Relaxed structures from a DFT study of AlHBr2 adsorbed on Al-terminated Al3Ta(110)

They can include metastable forms and reference structures, such as a clean host or a free molecule. Learned potentials proposed many of the starting structures, and made any amorphous part.

A slab (Al67Br2HTa18), relaxed in rev-vdW-DF2 with the first 48 atoms held:
88
Lattice="10.8783 0 0 -2.7196 12.8247 0 0 0 25" pbc="T T F"
Al 1.36 2.138 6
Al 4.079 2.138 6
Al 6.799 2.138 6
Al 9.518 2.138 6
Al -1.36 6.412 6
Al 1.36 6.412 6
Al 4.079 6.412 6
Al 6.799 6.412 6
Al -1.36 10.687 6
Al 1.36 10.687 6
Al 4.079 10.687 6
Al 6.799 10.687 6
Al 0 0 7.36
Ta 2.72 0 7.36
Al 5.439 0 7.36
Ta 8.159 0 7.36
Ta 0 4.275 7.36
Al 2.72 4.275 7.36
Ta 5.439 4.275 7.36
Al 8.159 4.275 7.36
Al 0 8.55 7.36
Ta 2.72 8.55 7.36
Al 5.439 8.55 7.36
Ta 8.159 8.55 7.36
Al 1.36 2.138 8.72
Al 4.079 2.138 8.72
Al 6.799 2.138 8.72
Al 9.518 2.138 8.72
Al -1.36 6.412 8.72
Al 1.36 6.412 8.72
Al 4.079 6.412 8.72
Al 6.799 6.412 8.72
Al -1.36 10.687 8.72
Al 1.36 10.687 8.72
Al 4.079 10.687 8.72
Al 6.799 10.687 8.72
Ta 0 0 10.079
Al 2.72 0 10.079
Ta 5.439 0 10.079
Al 8.159 0 10.079
Al 0 4.275 10.079
Ta 2.72 4.275 10.079
Al 5.439 4.275 10.079
Ta 8.159 4.275 10.079
Ta 0 8.55 10.079
Al 2.72 8.55 10.079
Ta 5.439 8.55 10.079
Al 8.159 8.55 10.079
Al 1.36 2.132 11.427
Al 4.078 2.135 11.411
Al 6.799 2.143 11.398
Al 9.521 2.143 11.402
Al -1.361 6.418 11.415
Al 1.36 6.409 11.419
Al 4.078 6.41 11.415
Al 6.798 6.415 11.413
Al -1.362 10.686 11.42
Al 1.36 10.689 11.393
Al 4.079 10.685 11.416
Al 6.801 10.683 11.405
Ta -0.01 4.271 12.787
Ta 5.442 4.268 12.788
Ta 2.718 8.547 12.793
Ta 8.152 8.559 12.79
Ta 0.011 12.822 12.799
Ta 5.444 12.823 12.776
Al 0.002 0.007 12.986
Al 5.457 0.017 12.967
Al 8.156 4.292 12.995
Al 5.433 8.545 13.004
Al -0.003 8.556 13.033
Al 2.72 4.255 13.052
Al 6.822 2.147 14.023
Al 9.485 2.147 14.025
Al 1.389 10.69 14.004
Al 6.78 10.68 14.03
Al 4.134 2.144 14.093
Al 1.29 2.193 14.141
Al -1.361 6.413 14.056
Al 1.355 6.407 14.057
Al 4.08 6.405 14.055
Al 6.8 6.415 14.051
Al -1.386 10.663 14.115
Al 4.083 10.694 14.057
Al 2.461 0.25 15.458
H 1.37 1.602 15.802
Br 4.228 1.312 16.727
Br -1.248 11.313 16.781

A slab (Al67Br2HTa18), relaxed in rev-vdW-DF2 with the first 48 atoms held:
88
Lattice="10.8783 0 0 -2.7196 12.8247 0 0 0 25" pbc="T T F"
Al 1.36 2.138 6
Al 4.079 2.138 6
Al 6.799 2.138 6
Al 9.518 2.138 6
Al -1.36 6.412 6
Al 1.36 6.412 6
Al 4.079 6.412 6
Al 6.799 6.412 6
Al -1.36 10.687 6
Al 1.36 10.687 6
Al 4.079 10.687 6
Al 6.799 10.687 6
Al 0 0 7.36
Ta 2.72 0 7.36
Al 5.439 0 7.36
Ta 8.159 0 7.36
Ta 0 4.275 7.36
Al 2.72 4.275 7.36
Ta 5.439 4.275 7.36
Al 8.159 4.275 7.36
Al 0 8.55 7.36
Ta 2.72 8.55 7.36
Al 5.439 8.55 7.36
Ta 8.159 8.55 7.36
Al 1.36 2.138 8.72
Al 4.079 2.138 8.72
Al 6.799 2.138 8.72
Al 9.518 2.138 8.72
Al -1.36 6.412 8.72
Al 1.36 6.412 8.72
Al 4.079 6.412 8.72
Al 6.799 6.412 8.72
Al -1.36 10.687 8.72
Al 1.36 10.687 8.72
Al 4.079 10.687 8.72
Al 6.799 10.687 8.72
Ta 0 0 10.079
Al 2.72 0 10.079
Ta 5.439 0 10.079
Al 8.159 0 10.079
Al 0 4.275 10.079
Ta 2.72 4.275 10.079
Al 5.439 4.275 10.079
Ta 8.159 4.275 10.079
Ta 0 8.55 10.079
Al 2.72 8.55 10.079
Ta 5.439 8.55 10.079
Al 8.159 8.55 10.079
Al 1.361 2.135 11.416
Al 4.081 2.135 11.412
Al 6.799 2.138 11.412
Al 9.519 2.142 11.419
Al -1.359 6.415 11.432
Al 1.355 6.41 11.405
Al 4.076 6.41 11.411
Al 6.801 6.415 11.384
Al -1.36 10.686 11.433
Al 1.356 10.69 11.404
Al 4.077 10.688 11.413
Al 6.801 10.684 11.384
Ta 8.159 0.003 12.786
Ta 0.007 4.284 12.784
Ta 5.44 4.271 12.784
Ta 2.709 8.549 12.781
Ta 8.141 8.55 12.833
Ta 0.008 12.816 12.781
Al 5.445 0.009 12.999
Al 2.724 4.262 13.002
Al 8.168 4.284 13.017
Al 5.408 8.55 12.962
Al -0.009 8.55 13.017
Al -2.711 12.82 13.02
Al 4.074 2.126 14.05
Al 1.381 6.398 14.029
Al 6.747 6.39 13.984
Al 1.379 10.703 14.028
Al 6.75 10.708 13.984
Al 1.359 2.136 14.056
Al 6.802 2.141 14.053
Al 9.526 2.147 14.061
Al 4.065 6.411 14.055
Al 4.065 10.688 14.057
Al -1.33 6.378 14.154
Al -1.329 10.723 14.156
Al 7.975 8.551 15.596
H 6.677 8.551 16.535
Br 9.329 6.66 16.655
Br -1.549 10.44 16.656

A slab (Al67Br2HTa18), relaxed in rev-vdW-DF2 with the first 48 atoms held:
88
Lattice="10.8783 0 0 -2.7196 12.8247 0 0 0 25" pbc="T T F"
Al 1.36 2.138 6
Al 4.079 2.138 6
Al 6.799 2.138 6
Al 9.518 2.138 6
Al -1.36 6.412 6
Al 1.36 6.412 6
Al 4.079 6.412 6
Al 6.799 6.412 6
Al -1.36 10.687 6
Al 1.36 10.687 6
Al 4.079 10.687 6
Al 6.799 10.687 6
Al 0 0 7.36
Ta 2.72 0 7.36
Al 5.439 0 7.36
Ta 8.159 0 7.36
Ta 0 4.275 7.36
Al 2.72 4.275 7.36
Ta 5.439 4.275 7.36
Al 8.159 4.275 7.36
Al 0 8.55 7.36
Ta 2.72 8.55 7.36
Al 5.439 8.55 7.36
Ta 8.159 8.55 7.36
Al 1.36 2.138 8.72
Al 4.079 2.138 8.72
Al 6.799 2.138 8.72
Al 9.518 2.138 8.72
Al -1.36 6.412 8.72
Al 1.36 6.412 8.72
Al 4.079 6.412 8.72
Al 6.799 6.412 8.72
Al -1.36 10.687 8.72
Al 1.36 10.687 8.72
Al 4.079 10.687 8.72
Al 6.799 10.687 8.72
Ta 0 0 10.079
Al 2.72 0 10.079
Ta 5.439 0 10.079
Al 8.159 0 10.079
Al 0 4.275 10.079
Ta 2.72 4.275 10.079
Al 5.439 4.275 10.079
Ta 8.159 4.275 10.079
Ta 0 8.55 10.079
Al 2.72 8.55 10.079
Ta 5.439 8.55 10.079
Al 8.159 8.55 10.079
Al 1.363 2.134 11.384
Al 4.08 2.135 11.433
Al 6.795 2.139 11.405
Al 9.517 2.139 11.414
Al -1.36 6.413 11.413
Al 1.36 6.416 11.42
Al 4.081 6.41 11.416
Al 6.8 6.41 11.412
Al -1.356 10.691 11.384
Al 1.361 10.69 11.432
Al 4.074 10.685 11.406
Al 6.796 10.685 11.411
Ta 2.701 0 12.833
Ta 8.146 -0.001 12.781
Ta 0 4.278 12.786
Ta 5.447 4.266 12.782
Ta 8.158 8.546 12.784
Ta 2.727 8.559 12.784
Al 5.429 0.001 13.018
Al 10.846 0 12.96
Al 2.727 4.27 13.021
Al 8.164 4.284 12.999
Al 5.443 8.537 13.002
Al 0.009 8.559 13.017
Al 1.306 2.158 13.983
Al 6.815 2.152 14.029
Al -1.416 10.665 13.983
Al 4.098 10.673 14.029
Al 9.501 2.138 14.058
Al -1.358 6.416 14.054
Al 1.366 6.422 14.061
Al 4.077 6.41 14.057
Al 6.792 6.4 14.05
Al 6.781 10.686 14.056
Al 4.108 2.174 14.156
Al 1.386 10.652 14.155
Al 2.536 0.001 15.595
H 1.235 0.001 16.532
Br 3.888 1.889 16.658
Br 1.166 10.935 16.657

A slab (Al67Br2HTa18), relaxed in rev-vdW-DF2 with the first 48 atoms held:
88
Lattice="10.8783 0 0 -2.7196 12.8247 0 0 0 25" pbc="T T F"
Al 1.36 2.138 6
Al 4.079 2.138 6
Al 6.799 2.138 6
Al 9.518 2.138 6
Al -1.36 6.412 6
Al 1.36 6.412 6
Al 4.079 6.412 6
Al 6.799 6.412 6
Al -1.36 10.687 6
Al 1.36 10.687 6
Al 4.079 10.687 6
Al 6.799 10.687 6
Al 0 0 7.36
Ta 2.72 0 7.36
Al 5.439 0 7.36
Ta 8.159 0 7.36
Ta 0 4.275 7.36
Al 2.72 4.275 7.36
Ta 5.439 4.275 7.36
Al 8.159 4.275 7.36
Al 0 8.55 7.36
Ta 2.72 8.55 7.36
Al 5.439 8.55 7.36
Ta 8.159 8.55 7.36
Al 1.36 2.138 8.72
Al 4.079 2.138 8.72
Al 6.799 2.138 8.72
Al 9.518 2.138 8.72
Al -1.36 6.412 8.72
Al 1.36 6.412 8.72
Al 4.079 6.412 8.72
Al 6.799 6.412 8.72
Al -1.36 10.687 8.72
Al 1.36 10.687 8.72
Al 4.079 10.687 8.72
Al 6.799 10.687 8.72
Ta 0 0 10.079
Al 2.72 0 10.079
Ta 5.439 0 10.079
Al 8.159 0 10.079
Al 0 4.275 10.079
Ta 2.72 4.275 10.079
Al 5.439 4.275 10.079
Ta 8.159 4.275 10.079
Ta 0 8.55 10.079
Al 2.72 8.55 10.079
Ta 5.439 8.55 10.079
Al 8.159 8.55 10.079
Al 1.36 2.14 11.432
Al 4.074 2.135 11.405
Al 6.796 2.135 11.411
Al 9.521 2.14 11.384
Al -1.358 6.409 11.384
Al 1.36 6.411 11.433
Al 4.075 6.415 11.404
Al 6.797 6.413 11.413
Al -1.36 10.691 11.419
Al 1.361 10.685 11.416
Al 4.081 10.685 11.412
Al 6.799 10.688 11.412
Ta 2.727 0.01 12.784
Ta -0.017 4.275 12.833
Ta 5.428 4.274 12.781
Ta 2.728 8.541 12.781
Ta 8.16 8.553 12.786
Ta 5.44 12.821 12.784
Al 0.009 0.009 13.017
Al 2.711 4.276 13.017
Al 8.128 4.275 12.962
Al 0.008 8.545 13.021
Al 5.446 8.559 12.999
Al 2.725 12.812 13.002
Al 4.101 2.123 14.029
Al 9.467 2.116 13.984
Al 4.099 6.428 14.029
Al 9.47 6.434 13.984
Al 4.074 10.675 14.05
Al 6.785 2.137 14.055
Al 6.785 6.413 14.057
Al -1.352 10.697 14.061
Al 1.359 10.686 14.056
Al 6.802 10.691 14.053
Al 1.39 2.104 14.154
Al 1.391 6.449 14.155
Al -0.182 4.276 15.596
H 9.398 4.277 16.534
Br 1.171 2.385 16.656
Br 1.174 6.163 16.657

A slab (Al67Br2HTa18), relaxed in rev-vdW-DF2 with the first 48 atoms held:
88
Lattice="10.8783 0 0 -2.7196 12.8247 0 0 0 25" pbc="T T F"
Al 1.36 2.138 6
Al 4.079 2.138 6
Al 6.799 2.138 6
Al 9.518 2.138 6
Al -1.36 6.412 6
Al 1.36 6.412 6
Al 4.079 6.412 6
Al 6.799 6.412 6
Al -1.36 10.687 6
Al 1.36 10.687 6
Al 4.079 10.687 6
Al 6.799 10.687 6
Al 0 0 7.36
Ta 2.72 0 7.36
Al 5.439 0 7.36
Ta 8.159 0 7.36
Ta 0 4.275 7.36
Al 2.72 4.275 7.36
Ta 5.439 4.275 7.36
Al 8.159 4.275 7.36
Al 0 8.55 7.36
Ta 2.72 8.55 7.36
Al 5.439 8.55 7.36
Ta 8.159 8.55 7.36
Al 1.36 2.138 8.72
Al 4.079 2.138 8.72
Al 6.799 2.138 8.72
Al 9.518 2.138 8.72
Al -1.36 6.412 8.72
Al 1.36 6.412 8.72
Al 4.079 6.412 8.72
Al 6.799 6.412 8.72
Al -1.36 10.687 8.72
Al 1.36 10.687 8.72
Al 4.079 10.687 8.72
Al 6.799 10.687 8.72
Ta 0 0 10.079
Al 2.72 0 10.079
Ta 5.439 0 10.079
Al 8.159 0 10.079
Al 0 4.275 10.079
Ta 2.72 4.275 10.079
Al 5.439 4.275 10.079
Ta 8.159 4.275 10.079
Ta 0 8.55 10.079
Al 2.72 8.55 10.079
Ta 5.439 8.55 10.079
Al 8.159 8.55 10.079
Al 1.356 2.14 11.405
Al 4.078 2.139 11.414
Al 6.801 2.134 11.383
Al 9.519 2.137 11.432
Al -1.358 6.411 11.416
Al 1.361 6.41 11.412
Al 4.08 6.413 11.412
Al 6.799 6.417 11.42
Al -1.365 10.685 11.405
Al 1.357 10.685 11.411
Al 4.082 10.69 11.384
Al 6.799 10.69 11.432
Ta 2.709 0 12.781
Ta 8.141 0.002 12.833
Ta 0.009 4.268 12.781
Ta 5.44 4.279 12.786
Ta 2.72 8.547 12.785
Ta 8.167 8.56 12.784
Al 5.409 0.001 12.963
Al 10.871 0.002 13.016
Al 2.726 4.285 12.999
Al 8.167 4.271 13.019
Al 0.006 8.538 13.001
Al 5.449 8.56 13.017
Al 1.379 2.154 14.03
Al 6.75 2.16 13.983
Al -1.338 10.673 14.028
Al 4.028 10.667 13.984
Al 4.065 2.139 14.057
Al -1.361 6.412 14.056
Al 1.355 6.401 14.05
Al 4.084 6.418 14.053
Al 6.806 6.423 14.061
Al 1.346 10.688 14.055
Al 9.551 2.176 14.153
Al 6.828 10.656 14.154
Al 7.972 0.004 15.595
H 3.956 12.813 16.536
Br 9.318 1.898 16.657
Br 6.621 10.945 16.654
